Relaxed surfaces of CdZnS6In4Li4Se4 (Pmc21)

Miller indices refer to the conventional cell with roughly a = 4.1 Å, b = 7.1 Å, c = 32.9 Å. A slab's termination, or an adsorbate's site, needn't be the most stable one. Unless it was free, the lattice is the bulk crystal's, which may come from another functional.

A (010) slab (4 Cd, 16 In, 16 Li, 24 S, 16 Se and 4 Zn atoms), relaxed in r2SCAN+rVV10:
80
Lattice="4.0588 0 0 0 32.9427 0 0 0 26.6686" pbc="T T F"
Se 0 17.294 6.806
Se 0 23.929 7.061
Se 0 10.505 7.222
Se 0 4.058 7.351
Li 0 19.618 7.427
Li 0 13.047 7.602
Li 0 26.339 7.679
S 0 30.673 7.711
Li 0 6.601 7.867
Cd 2.029 16.475 8.082
S 2.029 13.885 8.434
S 2.029 20.574 8.366
In 2.029 23.061 8.398
Zn 0 32.8 8.446
S 2.029 27.305 8.513
In 2.029 9.958 8.689
In 2.029 3.477 8.798
S 2.029 7.407 8.783
S 2.029 0.862 8.89
In 2.029 29.737 8.927
In 2.029 13.293 10.747
S 2.029 17.189 10.738
In 2.029 19.693 10.675
S 2.029 23.9 10.756
In 2.029 26.352 10.847
S 2.029 10.81 11.03
In 2.029 6.632 11.118
S 2.029 4.141 11.152
S 2.029 30.41 11.237
Cd 2.029 32.891 11.453
Zn 0 16.554 11.817
Li 0 23.187 11.801
Se 0 20.671 11.936
S 0 14.164 12.004
Li 0 10.053 12.071
Se 0 27.262 12.136
Li 0 3.479 12.307
Li 0 29.806 12.317
Se 0 7.526 12.422
Se 0 1.011 12.597
Se 0 17.483 14.071
Se 0 23.997 14.247
Li 0 13.335 14.351
Li 0 19.951 14.362
Se 0 10.791 14.533
Li 0 26.524 14.597
Se 0 4.2 14.732
S 0 30.635 14.664
Zn 0 0.083 14.852
Li 0 6.715 14.867
Cd 2.029 16.419 15.215
S 2.029 13.938 15.432
S 2.029 20.612 15.516
In 2.029 23.103 15.551
S 2.029 27.282 15.638
In 2.029 9.88 15.822
S 2.029 0.718 15.931
S 2.029 7.429 15.913
In 2.029 29.765 15.922
In 2.029 3.222 15.994
In 2.029 13.266 17.742
S 2.029 17.333 17.778
In 2.029 19.948 17.871
S 2.029 23.878 17.886
In 2.029 26.429 17.98
S 2.029 10.834 18.155
Zn 0 16.329 18.222
S 2.029 30.356 18.235
S 2.029 4.103 18.303
In 2.029 6.59 18.271
Cd 2.029 0.004 18.586
Li 0 23.072 18.802
Li 0 9.867 18.99
S 0 14.202 18.958
Li 0 29.518 19.066
Li 0 3.147 19.242
Se 0 20.529 19.318
Se 0 26.976 19.446
Se 0 7.458 19.608
Se 0 0.823 19.862

A (011) slab (4 Cd, 16 In, 16 Li, 24 S, 16 Se and 4 Zn atoms), relaxed in r2SCAN+rVV10 with the first 44 atoms held:
80
Lattice="4.0588 0 0 0 33.6959 0 0 0 30.7633" pbc="T T F"
S 2.029 16.282 11.661
Li 0 32.599 11.913
S 2.029 26.599 11.958
Li 0 9.108 12.261
Se 0 30.116 12.484
Se 0 6.594 12.662
In 2.029 12.452 12.702
In 2.029 22.472 12.797
S 2.029 10.007 13.144
Li 0 26.143 13.132
S 2.029 20.017 13.354
Zn 0 2.523 13.63
Se 0 23.686 13.8
S 0 0.191 14.116
In 2.029 5.899 14.075
In 2.029 16.139 14.066
S 2.029 3.432 14.577
Zn 0 19.578 14.592
S 2.029 13.773 14.803
Li 0 29.846 14.998
S 0 17.252 15.107
Se 0 27.344 15.378
In 2.029 33.301 15.523
In 2.029 9.595 15.574
S 2.029 30.84 15.823
Li 0 13.206 15.964
S 2.029 7.191 16.18
Li 0 23.396 16.319
Se 0 10.769 16.647
Se 0 20.926 16.572
In 2.029 26.714 16.839
Cd 2.029 3.172 17.179
S 2.029 24.274 17.274
Li 0 6.783 17.411
Li 0 16.984 17.644
S 2.029 0.723 17.656
Cd 2.029 20.2 18.016
Se 0 14.486 18.145
Se 0 4.428 18.196
In 2.029 30.5 18.281
S 2.029 17.771 18.587
Li 0 0.393 18.84
S 2.029 28.089 18.884
Li 0 10.598 19.187
S 0 32.611 7.371
Se 0 25.72 8.336
Li 0 28.227 8.3
In 2.029 31.8 8.456
S 2.029 29.313 8.901
Se 0 19.303 9.475
Li 0 21.728 9.617
In 2.029 25.256 9.85
S 2.029 22.808 10.361
Cd 2.029 1.373 10.572
Li 0 5.179 10.753
S 2.029 32.727 10.821
Cd 2.029 18.783 10.937
Li 0 15.297 11.016
Se 0 12.715 11.141
Se 0 2.879 11.176
In 2.029 28.997 11.353
Se 0 31.514 19.499
Se 0 8.051 19.649
In 2.029 13.843 19.618
In 2.029 24.168 19.722
Li 0 27.49 19.961
S 2.029 11.482 20.206
S 2.029 21.623 20.285
Zn 0 5.255 20.456
Zn 0 20.692 20.892
In 2.029 17.571 20.976
Se 0 25.107 20.972
In 2.029 7.779 21.309
S 2.029 5.273 21.565
S 2.029 15.259 21.726
S 0 18.744 21.991
In 2.029 11.242 22.773
Li 0 14.605 22.766
S 2.029 8.902 23.383
Se 0 12.449 23.816

A (001) slab (4 Cd, 16 In, 16 Li, 24 S, 16 Se and 4 Zn atoms), relaxed in r2SCAN+rVV10 with the first 56 atoms held:
80
Lattice="7.0847 0 0 0 8.1176 0 0 0 47.3227" pbc="T T F"
S 2.278 0 12.779
S 2.278 4.059 12.779
S 5.79 2.029 13.003
S 5.79 6.088 13.003
Li 4.702 0 13.575
In 1.026 2.029 13.648
Li 4.702 4.059 13.575
In 1.026 6.088 13.648
Se 4.667 0 16.123
S 1.249 2.029 16.117
Se 4.667 4.059 16.123
S 1.249 6.088 16.117
Li 2.265 0 16.915
Li 2.265 4.059 16.915
In 6.003 2.029 16.967
In 6.003 6.088 16.967
Se 2.42 0 19.442
Se 2.42 4.059 19.442
S 5.92 2.029 19.45
S 5.92 6.088 19.45
Li 4.868 0 20.143
Li 4.868 4.059 20.143
In 1.124 2.029 20.364
In 1.124 6.088 20.364
Se 4.732 0 22.685
Se 4.732 4.059 22.685
S 1.212 2.029 22.841
S 1.212 6.088 22.841
Li 2.33 0 23.499
Li 2.33 4.059 23.499
In 5.967 2.029 23.661
In 5.967 6.088 23.661
Se 2.602 0 25.967
Se 2.602 4.059 25.967
S 5.939 2.029 26.179
S 5.939 6.088 26.179
Zn 4.822 0 26.868
Zn 4.822 4.059 26.868
Cd 1.343 2.029 26.981
Cd 1.343 6.088 26.981
S 4.807 0 29.251
S 4.807 4.059 29.251
S 1.295 2.029 29.475
S 1.295 6.088 29.475
Li 2.382 0 30.047
Li 2.382 4.059 30.047
In 6.059 2.029 30.12
In 6.059 6.088 30.12
Se 2.418 0 32.594
S 5.835 2.029 32.588
Se 2.418 4.059 32.594
S 5.835 6.088 32.588
Li 4.82 0 33.387
In 1.082 2.029 33.438
Li 4.82 4.059 33.387
In 1.082 6.088 33.438
In 3.215 6.088 8.079
Se 4.427 0.024 9.436
Se 4.427 4.035 9.436
S 1.174 2.029 9.585
S 1.194 6.088 9.763
Zn 2.136 0.113 10.438
Zn 2.136 3.946 10.438
Cd 5.957 2.029 10.478
Cd 5.77 6.088 10.494
Se 4.585 4.109 35.883
S 1.13 6.088 35.894
Se 4.585 8.067 35.883
S 1.111 2.029 35.96
In 5.826 2.029 36.707
Li 2.183 4.121 36.763
Li 2.183 8.055 36.763
In 5.955 6.088 36.887
S 5.875 2.029 39.203
In 1.279 2.029 39.317
Se 2.218 4.321 39.326
S 6.05 6.088 39.291
Se 2.218 7.855 39.326
Li 4.776 4.133 39.539
Li 4.776 8.044 39.539

A (010) slab (6 Cd, 24 In, 24 Li, 36 S, 24 Se and 6 Zn atoms), relaxed in r2SCAN+rVV10 with the first 42 atoms held:
120
Lattice="4.0588 0 0 0 32.9427 0 0 0 33.7533" pbc="T T F"
Se 0 0.922 12.394
Se 0 17.394 14.275
Se 0 4.203 14.524
Se 0 10.766 14.459
Li 0 13.314 14.494
Li 0 19.861 14.547
Se 0 23.918 14.456
Zn 0 0.021 14.613
Li 0 26.445 14.612
S 0 30.581 14.599
Li 0 6.746 14.66
Cd 2.029 16.38 15.534
S 2.029 13.885 15.582
S 2.029 27.243 15.627
S 2.029 0.71 15.731
S 2.029 7.438 15.712
S 2.029 20.519 15.665
In 2.029 3.227 15.759
In 2.029 9.922 15.795
In 2.029 22.996 15.752
In 2.029 29.712 15.851
In 2.029 13.24 17.903
In 2.029 6.525 18.001
S 2.029 17.181 18.022
In 2.029 19.699 17.994
S 2.029 23.91 18.041
In 2.029 26.393 17.959
S 2.029 4.047 18.088
S 2.029 10.772 18.126
S 2.029 30.357 18.172
Cd 2.029 32.851 18.22
Li 0 9.973 19.142
Zn 0 16.492 19.14
Li 0 23.217 19.093
Li 0 3.389 19.206
S 0 14.109 19.154
Se 0 20.675 19.23
Se 0 7.447 19.297
Se 0 27.237 19.295
Li 0 29.785 19.259
Se 0 0.922 19.479
Se 0 17.394 21.359
Se 0 17.215 6.947
Se 0 4.01 7.174
Se 0 10.541 7.162
Se 0 23.77 7.192
Li 0 19.527 7.6
S 0 30.535 7.641
Li 0 6.584 7.7
Li 0 13.079 7.655
Li 0 26.186 7.717
Cd 2.029 16.444 8.269
Zn 0 32.69 8.294
S 2.029 13.853 8.538
In 2.029 22.926 8.548
S 2.029 27.166 8.533
In 2.029 3.416 8.613
S 2.029 7.396 8.609
In 2.029 9.973 8.618
S 2.029 20.451 8.554
S 2.029 0.777 8.706
In 2.029 29.604 8.865
In 2.029 13.237 10.845
In 2.029 6.585 10.922
S 2.029 17.112 10.923
In 2.029 19.61 10.885
S 2.029 23.81 10.892
In 2.029 26.254 10.889
S 2.029 4.079 10.966
S 2.029 10.735 10.988
S 2.029 30.32 11.165
Cd 2.029 32.8 11.241
Li 0 10.001 12.019
Zn 0 16.478 12.031
Li 0 23.127 11.99
Li 0 3.419 12.106
S 0 14.077 12.118
Se 0 20.612 12.122
Se 0 7.46 12.231
Se 0 27.19 12.164
Li 0 29.722 12.249
Li 0 13.251 21.504
Se 0 23.931 21.523
Se 0 4.141 21.631
Se 0 10.719 21.589
Li 0 19.89 21.647
S 0 30.549 21.635
Zn 0 0.006 21.722
Li 0 26.473 21.734
Li 0 6.656 21.763
Cd 2.029 16.328 22.512
S 2.029 13.849 22.588
S 2.029 0.641 22.83
S 2.029 20.551 22.787
In 2.029 23.056 22.831
S 2.029 27.207 22.765
In 2.029 3.138 22.868
S 2.029 7.339 22.862
In 2.029 9.783 22.864
In 2.029 29.708 22.908
In 2.029 13.133 24.888
S 2.029 17.248 25.047
In 2.029 19.887 25.141
S 2.029 23.867 25.145
In 2.029 26.445 25.136
S 2.029 3.98 25.199
In 2.029 6.455 25.205
S 2.029 10.695 25.22
S 2.029 30.324 25.215
Zn 0 16.219 25.459
Cd 2.029 32.915 25.485
Li 0 9.714 26.036
S 0 14.063 26.112
Li 0 23.056 26.054
Li 0 29.55 26.099
Li 0 3.056 26.153
Se 0 7.298 26.561
Se 0 20.481 26.579
Se 0 27.013 26.592
Se 0 0.744 26.806
